Relaxed structures from a DFT study of interstitial W at the Lomer edge dislocation in Si (Fd-3m)

They can include metastable forms and reference structures, such as a clean host or a free molecule. Learned potentials proposed many of the starting structures, and made any amorphous part.

The defect in the dipole's cell (Si560W, charge +2), relaxed in r2SCAN:
561
Lattice="19.118 -19.3038 -1.9265 19.1181 19.3038 1.9234 0 0 15.3992" pbc="T T T"
Si 33.27 -4.653 -0.065
Si 19.248 -17.206 0.028
Si 17.43 -15.812 0.01
Si 21.25 -15.834 0.009
Si 15.893 -11.679 -0.002
Si 19.641 -11.716 0.011
Si 23.471 -11.725 0.004
Si 12.125 -11.563 -0.002
Si 25.443 -10.369 0.003
Si 14.05 -10.294 0
Si 17.781 -10.314 -0.001
Si 21.557 -10.329 0.005
Si 8.26 -6.474 0.001
Si 12.099 -6.474 0
Si 15.807 -6.308 -0.001
Si 19.508 -6.191 -0.001
Si 23.364 -6.173 0.003
Si 27.279 -6.101 0.03
Si 31.239 -6.019 -0.009
Si 10.182 -5.237 0.002
Si 6.479 -5.023 0.002
Si 13.885 -5.019 0
Si 17.563 -4.807 -0.002
Si 21.371 -4.803 -0.001
Si 25.247 -4.753 0.004
Si 29.196 -4.661 0.03
Si 8.999 -1.243 0.001
Si 11.377 -1.242 0.001
Si 5.429 -0.76 0.002
Si 14.958 -0.758 -0.001
Si 1.58 -0.7 0.003
Si 18.828 -0.703 -0.001
Si 22.705 -0.667 -0.002
Si 26.649 -0.555 -0.003
Si 36.093 -0.576 0.035
Si 31.546 -1.91 1.826
Si 18.857 -18.584 1.924
Si 17.592 -14.469 1.937
Si 21.41 -14.477 1.934
Si 19.542 -13.093 1.928
Si 23.404 -13.124 1.929
Si 15.823 -12.995 1.921
Si 10.183 -9.019 1.925
Si 14.039 -9.012 1.925
Si 17.772 -8.98 1.925
Si 25.425 -8.952 1.938
Si 21.543 -8.946 1.929
Si 29.3 -8.925 1.925
Si 8.256 -7.75 1.927
Si 12.119 -7.748 1.926
Si 15.885 -7.619 1.925
Si 19.616 -7.557 1.925
Si 23.456 -7.568 1.93
Si 27.337 -7.518 1.946
Si 10.183 -3.991 1.926
Si 6.576 -3.722 1.927
Si 13.788 -3.719 1.925
Si 17.368 -3.451 1.922
Si 21.198 -3.429 1.922
Si 25.147 -3.344 1.921
Si 33.447 -3.333 1.902
Si 29.291 -3.132 1.906
Si 8.496 -2.475 1.925
Si 11.871 -2.473 1.927
Si 4.985 -2.093 1.925
Si 15.388 -2.089 1.924
Si 19.188 -2.044 1.924
Si 23.048 -2.018 1.923
Si 35.563 -1.987 1.905
Si 27.049 -1.906 1.919
Si 7.945 1.902 1.927
Si 12.441 1.902 1.925
Si 3.955 2.032 1.929
Si 16.439 2.026 1.925
Si 20.3 2.054 1.924
Si 24.104 2.091 1.922
Si 27.639 2.447 1.902
Si 31.024 2.405 1.887
Si 10.192 3.12 1.926
Si 14.337 3.349 1.926
Si 6.054 3.353 1.926
Si 18.288 3.439 1.926
Si 22.124 3.458 1.926
Si 25.722 3.705 1.917
Si 32.905 3.719 1.91
Si 29.346 3.946 1.902
Si 8.256 7.488 1.926
Si 12.125 7.492 1.925
Si 16.027 7.579 1.924
Si 19.867 7.567 1.924
Si 23.607 7.616 1.922
Si 27.38 7.731 1.92
Si 10.187 8.932 1.925
Si 14.048 8.947 1.923
Si 17.944 8.967 1.923
Si 21.719 8.982 1.924
Si 25.459 9.001 1.923
Si 29.313 9.006 1.923
Si 23.671 12.991 1.925
Si 19.965 13.111 1.927
Si 16.046 13.187 1.9
Si 18.087 14.487 1.947
Si 21.92 14.491 1.925
Si 34.55 2.148 1.989
Si 19.205 -17.244 3.848
Si 21.221 -15.861 3.847
Si 17.391 -15.844 3.847
Si 15.888 -11.684 3.848
Si 19.63 -11.727 3.849
Si 12.119 -11.57 3.848
Si 14.044 -10.299 3.849
Si 17.776 -10.318 3.848
Si 21.55 -10.337 3.85
Si 12.102 -6.473 3.849
Si 15.813 -6.305 3.848
Si 19.519 -6.186 3.846
Si 23.389 -6.159 3.847
Si 27.339 -6.04 3.848
Si 31.268 -6.026 3.841
Si 13.888 -5.018 3.85
Si 17.571 -4.806 3.847
Si 21.388 -4.799 3.847
Si 25.282 -4.737 3.847
Si 33.333 -4.724 3.837
Si 29.299 -4.574 3.841
Si 14.96 -0.758 3.849
Si 18.833 -0.703 3.848
Si 22.714 -0.666 3.847
Si 35.91 -0.661 3.845
Si 26.663 -0.555 3.844
Si 31.942 -0.578 3.8
Si 7.543 0.551 3.85
Si 20.657 0.712 3.85
Si 24.535 0.761 3.848
Si 28.129 1.232 3.841
Si 30.511 1.227 3.843
Si 18.102 4.811 3.85
Si 21.92 4.813 3.849
Si 25.612 5.006 3.843
Si 33.016 5.014 3.844
Si 29.325 5.2 3.83
Si 12.152 6.045 3.85
Si 16.103 6.176 3.85
Si 19.971 6.198 3.85
Si 23.687 6.301 3.848
Si 27.409 6.448 3.84
Si 31.233 6.462 3.844
Si 25.45 10.283 3.85
Si 14.041 10.385 3.846
Si 17.932 10.37 3.84
Si 12.112 11.834 3.841
Si 16.009 11.768 3.83
Si 22.116 15.848 3.849
Si 18.283 15.891 3.845
Si 20.31 17.262 3.848
Si 23.467 -11.728 3.853
Si 25.439 -10.374 3.857
Si 8.262 -6.474 3.85
Si 10.184 -5.236 3.851
Si 6.481 -5.023 3.851
Si 8.994 -1.242 3.85
Si 11.374 -1.24 3.851
Si 5.411 -0.761 3.85
Si 1.546 -0.703 3.851
Si 12.832 0.551 3.85
Si 3.607 0.675 3.85
Si 16.776 0.674 3.85
Si 34.083 0.743 3.853
Si 10.193 4.58 3.85
Si 6.175 4.749 3.852
Si 14.211 4.747 3.85
Si 8.232 6.043 3.851
Si 21.715 10.317 3.85
Si 19.87 11.743 3.851
Si 23.607 11.675 3.851
Si 18.857 -18.584 5.772
Si 17.59 -14.471 5.758
Si 21.406 -14.482 5.762
Si 19.54 -13.096 5.767
Si 23.399 -13.132 5.767
Si 15.822 -12.997 5.774
Si 10.184 -9.019 5.773
Si 14.041 -9.012 5.771
Si 17.776 -8.978 5.77
Si 21.55 -8.941 5.768
Si 25.444 -8.931 5.771
Si 29.31 -8.918 5.772
Si 8.257 -7.75 5.776
Si 12.12 -7.748 5.774
Si 15.888 -7.619 5.772
Si 19.621 -7.555 5.77
Si 23.467 -7.561 5.77
Si 27.367 -7.481 5.772
Si 10.183 -3.991 5.775
Si 6.575 -3.721 5.775
Si 13.789 -3.718 5.774
Si 17.371 -3.451 5.771
Si 21.204 -3.429 5.771
Si 25.158 -3.341 5.771
Si 33.458 -3.343 5.772
Si 29.307 -3.121 5.772
Si 8.495 -2.475 5.775
Si 11.87 -2.472 5.776
Si 4.981 -2.094 5.775
Si 15.389 -2.089 5.774
Si 19.192 -2.044 5.773
Si 23.054 -2.017 5.772
Si 35.564 -2.017 5.771
Si 27.058 -1.899 5.772
Si 31.564 -1.901 5.772
Si 7.939 1.9 5.774
Si 12.44 1.901 5.774
Si 3.943 2.027 5.774
Si 16.439 2.026 5.774
Si 20.3 2.054 5.773
Si 24.104 2.091 5.773
Si 34.52 2.093 5.771
Si 27.632 2.461 5.771
Si 31.006 2.456 5.771
Si 10.19 3.118 5.774
Si 6.046 3.349 5.774
Si 14.337 3.349 5.775
Si 18.287 3.44 5.776
Si 22.123 3.458 5.776
Si 25.715 3.711 5.773
Si 32.92 3.713 5.77
Si 29.323 3.977 5.771
Si 8.256 7.489 5.776
Si 12.127 7.492 5.774
Si 16.028 7.581 5.773
Si 19.865 7.571 5.772
Si 23.608 7.613 5.774
Si 27.385 7.718 5.772
Si 10.19 8.933 5.776
Si 14.05 8.949 5.772
Si 17.942 8.974 5.768
Si 21.72 8.981 5.776
Si 25.464 8.993 5.774
Si 29.311 9.003 5.773
Si 23.673 12.991 5.774
Si 16.099 13.148 5.77
Si 19.966 13.118 5.771
Si 18.1 14.51 5.769
Si 21.923 14.49 5.773
Si 19.247 -17.208 7.669
Si 17.429 -15.813 7.686
Si 21.248 -15.837 7.687
Si 15.893 -11.68 7.695
Si 19.64 -11.717 7.682
Si 23.468 -11.73 7.686
Si 12.125 -11.564 7.697
Si 25.44 -10.376 7.685
Si 14.049 -10.295 7.697
Si 17.781 -10.315 7.694
Si 21.557 -10.332 7.687
Si 8.262 -6.474 7.699
Si 12.102 -6.473 7.698
Si 15.813 -6.306 7.696
Si 19.519 -6.187 7.694
Si 23.387 -6.162 7.695
Si 27.338 -6.041 7.696
Si 31.268 -6.026 7.703
Si 10.184 -5.237 7.7
Si 6.481 -5.023 7.7
Si 13.888 -5.019 7.698
Si 17.571 -4.807 7.696
Si 21.388 -4.8 7.695
Si 25.28 -4.74 7.696
Si 33.333 -4.724 7.708
Si 29.298 -4.575 7.703
Si 8.994 -1.242 7.699
Si 11.374 -1.24 7.7
Si 5.411 -0.761 7.699
Si 14.96 -0.759 7.697
Si 1.546 -0.703 7.698
Si 18.833 -0.703 7.697
Si 22.714 -0.666 7.696
Si 35.911 -0.662 7.698
Si 26.663 -0.554 7.699
Si 31.943 -0.577 7.743
Si 7.543 0.551 7.699
Si 12.832 0.551 7.699
Si 3.607 0.675 7.699
Si 16.776 0.673 7.699
Si 20.657 0.712 7.699
Si 34.083 0.742 7.69
Si 24.535 0.761 7.699
Si 28.128 1.232 7.701
Si 30.511 1.227 7.7
Si 10.194 4.579 7.698
Si 6.174 4.747 7.697
Si 14.212 4.748 7.699
Si 18.101 4.812 7.7
Si 21.917 4.816 7.699
Si 25.612 5.005 7.702
Si 33.015 5.013 7.697
Si 29.324 5.2 7.712
Si 8.233 6.041 7.698
Si 12.153 6.044 7.699
Si 16.103 6.178 7.699
Si 19.967 6.203 7.7
Si 23.688 6.3 7.701
Si 27.408 6.448 7.705
Si 31.232 6.461 7.699
Si 21.713 10.322 7.699
Si 25.451 10.283 7.696
Si 14.051 10.381 7.699
Si 17.945 10.358 7.699
Si 16.029 11.747 7.699
Si 23.608 11.676 7.698
Si 12.127 11.836 7.699
Si 19.869 11.751 7.699
Si 22.114 15.847 7.698
Si 18.288 15.874 7.698
Si 20.306 17.256 7.698
Si 18.962 -18.504 9.611
Si 21.424 -14.469 9.613
Si 17.629 -14.434 9.594
Si 19.568 -13.068 9.608
Si 23.414 -13.119 9.617
Si 15.834 -12.99 9.622
Si 10.184 -9.017 9.623
Si 14.041 -9.011 9.621
Si 17.775 -8.98 9.618
Si 21.541 -8.95 9.616
Si 25.423 -8.955 9.606
Si 29.3 -8.926 9.619
Si 8.255 -7.749 9.625
Si 12.12 -7.748 9.624
Si 15.887 -7.619 9.621
Si 19.618 -7.557 9.618
Si 23.455 -7.571 9.614
Si 27.336 -7.52 9.598
Si 10.183 -3.991 9.624
Si 6.576 -3.722 9.624
Si 13.789 -3.719 9.622
Si 17.368 -3.452 9.62
Si 21.198 -3.43 9.619
Si 25.146 -3.345 9.621
Si 33.447 -3.334 9.642
Si 29.29 -3.133 9.638
Si 8.496 -2.475 9.624
Si 11.871 -2.474 9.624
Si 4.985 -2.093 9.625
Si 15.388 -2.089 9.623
Si 19.188 -2.045 9.622
Si 23.047 -2.019 9.621
Si 35.563 -1.988 9.638
Si 27.048 -1.907 9.624
Si 7.946 1.901 9.622
Si 12.441 1.901 9.623
Si 3.955 2.031 9.62
Si 16.439 2.026 9.623
Si 20.3 2.054 9.622
Si 24.103 2.092 9.622
Si 34.55 2.147 9.554
Si 27.638 2.447 9.639
Si 10.193 3.119 9.623
Si 14.337 3.35 9.624
Si 6.054 3.352 9.622
Si 18.287 3.44 9.625
Si 22.123 3.459 9.624
Si 25.722 3.705 9.629
Si 32.905 3.718 9.631
Si 29.346 3.946 9.642
Si 8.258 7.488 9.62
Si 12.128 7.492 9.623
Si 16.028 7.581 9.625
Si 19.865 7.57 9.628
Si 23.607 7.616 9.624
Si 27.38 7.731 9.624
Si 10.191 8.933 9.621
Si 14.05 8.949 9.626
Si 17.942 8.973 9.631
Si 21.719 8.982 9.624
Si 25.459 9.001 9.624
Si 29.313 9.005 9.623
Si 23.673 12.991 9.623
Si 16.099 13.148 9.627
Si 19.966 13.118 9.627
Si 18.1 14.51 9.628
Si 21.923 14.49 9.624
Si 31.547 -1.911 9.717
Si 31.024 2.404 9.655
Si 19.31 -17.19 11.548
Si 21.292 -15.823 11.547
Si 17.557 -15.728 11.547
Si 15.897 -11.677 11.546
Si 19.638 -11.721 11.546
Si 23.471 -11.726 11.546
Si 12.124 -11.561 11.547
Si 25.442 -10.37 11.544
Si 10.194 -10.296 11.549
Si 14.05 -10.294 11.548
Si 17.783 -10.313 11.546
Si 21.555 -10.333 11.545
Si 8.26 -6.474 11.549
Si 12.099 -6.474 11.548
Si 15.808 -6.308 11.546
Si 19.508 -6.192 11.543
Si 23.364 -6.175 11.54
Si 27.278 -6.102 11.514
Si 10.182 -5.236 11.55
Si 6.479 -5.022 11.55
Si 13.885 -5.019 11.548
Si 17.563 -4.807 11.546
Si 21.372 -4.803 11.544
Si 25.246 -4.754 11.539
Si 29.195 -4.661 11.514
Si 8.999 -1.243 11.549
Si 11.377 -1.242 11.55
Si 5.429 -0.761 11.547
Si 14.958 -0.758 11.547
Si 1.58 -0.701 11.546
Si 18.828 -0.703 11.545
Si 22.704 -0.667 11.544
Si 26.648 -0.555 11.545
Si 36.092 -0.577 11.508
Si 7.555 0.554 11.549
Si 12.832 0.552 11.549
Si 3.632 0.682 11.55
Si 16.774 0.674 11.549
Si 20.653 0.713 11.547
Si 24.528 0.76 11.546
Si 10.196 4.58 11.548
Si 6.182 4.75 11.546
Si 14.213 4.747 11.549
Si 18.103 4.81 11.55
Si 21.921 4.813 11.549
Si 8.237 6.044 11.546
Si 12.154 6.045 11.548
Si 16.104 6.176 11.55
Si 27.408 6.454 11.549
Si 31.241 6.467 11.547
Si 21.714 10.318 11.548
Si 25.448 10.287 11.548
Si 19.87 11.743 11.547
Si 23.605 11.678 11.549
Si 22.116 15.848 11.548
Si 20.311 17.261 11.549
Si 31.239 -6.019 11.554
Si 33.27 -4.653 11.609
Si 34.317 0.953 11.561
Si 30.554 1.134 11.578
Si 28.158 1.206 11.559
Si 25.613 5.009 11.55
Si 33.026 5.02 11.553
Si 29.327 5.214 11.551
Si 19.972 6.198 11.551
Si 23.688 6.302 11.55
Si 14.041 10.385 11.552
Si 17.931 10.37 11.559
Si 12.111 11.833 11.556
Si 16.009 11.768 11.568
Si 18.283 15.891 11.552
Si 31.817 -0.809 11.842
Si 18.963 -18.502 13.486
Si 21.424 -14.469 13.481
Si 17.629 -14.433 13.499
Si 19.568 -13.068 13.486
Si 23.413 -13.119 13.476
Si 15.834 -12.99 13.471
Si 10.184 -9.016 13.474
Si 14.041 -9.011 13.473
Si 17.775 -8.979 13.472
Si 21.543 -8.948 13.473
Si 25.429 -8.945 13.472
Si 29.298 -8.925 13.472
Si 8.255 -7.748 13.476
Si 12.12 -7.747 13.475
Si 15.887 -7.619 13.473
Si 19.618 -7.555 13.471
Si 23.456 -7.567 13.472
Si 27.344 -7.503 13.472
Si 10.184 -3.993 13.475
Si 6.583 -3.723 13.475
Si 13.784 -3.721 13.473
Si 17.352 -3.454 13.471
Si 21.157 -3.438 13.47
Si 25.039 -3.37 13.471
Si 28.902 -3.337 13.471
Si 33.103 -3.121 13.472
Si 8.501 -2.474 13.475
Si 11.87 -2.474 13.475
Si 30.922 -2.198 13.471
Si 5 -2.089 13.475
Si 15.379 -2.088 13.473
Si 19.166 -2.045 13.473
Si 22.991 -2.025 13.471
Si 26.891 -1.934 13.471
Si 35.923 -1.857 13.472
W 33.949 -0.517 13.471
Si 7.957 1.902 13.474
Si 12.444 1.901 13.474
Si 3.984 2.033 13.474
Si 16.441 2.026 13.474
Si 20.304 2.054 13.472
Si 24.114 2.091 13.472
Si 34.734 2.273 13.471
Si 31.044 2.421 13.471
Si 27.661 2.458 13.47
Si 10.198 3.12 13.474
Si 14.339 3.349 13.475
Si 6.072 3.355 13.474
Si 18.29 3.439 13.475
Si 22.13 3.457 13.475
Si 25.734 3.704 13.473
Si 32.95 3.704 13.47
Si 29.367 3.962 13.471
Si 8.256 7.488 13.473
Si 12.125 7.491 13.474
Si 16.027 7.579 13.475
Si 19.867 7.567 13.475
Si 23.606 7.617 13.473
Si 27.38 7.732 13.471
Si 10.187 8.932 13.473
Si 14.047 8.947 13.475
Si 17.944 8.967 13.476
Si 21.718 8.983 13.475
Si 25.459 9.001 13.474
Si 23.67 12.993 13.474
Si 19.965 13.111 13.47
Si 16.045 13.187 13.498
Si 18.086 14.488 13.451
Si 21.92 14.492 13.474
Si 31.817 -0.809 15.1
Si 7.555 0.555 15.4
Si 12.832 0.552 15.4
Si 3.633 0.682 15.4
Si 16.774 0.674 15.4
Si 20.653 0.712 15.399
Si 24.529 0.76 15.399
Si 34.318 0.953 15.382
Si 30.555 1.135 15.364
Si 28.158 1.207 15.382
Si 10.196 4.58 15.399
Si 14.213 4.747 15.399
Si 6.182 4.75 15.401
Si 18.103 4.81 15.399
Si 21.922 4.813 15.398
Si 25.613 5.008 15.394
Si 33.026 5.021 15.387
Si 29.328 5.214 15.391
Si 8.236 6.044 15.4
Si 12.153 6.045 15.399
Si 16.104 6.175 15.399
Si 19.972 6.197 15.4
Si 23.688 6.302 15.398
Si 27.408 6.454 15.395
Si 31.24 6.468 15.396
Si 21.712 10.321 15.399
Si 25.448 10.287 15.398
Si 14.04 10.384 15.399
Si 17.936 10.362 15.399
Si 19.866 11.746 15.399
Si 23.605 11.678 15.399
Si 12.108 11.831 15.398
Si 16.017 11.754 15.399
Si 18.373 15.794 15.398
Si 22.138 15.848 15.399
Si 20.334 17.262 15.398
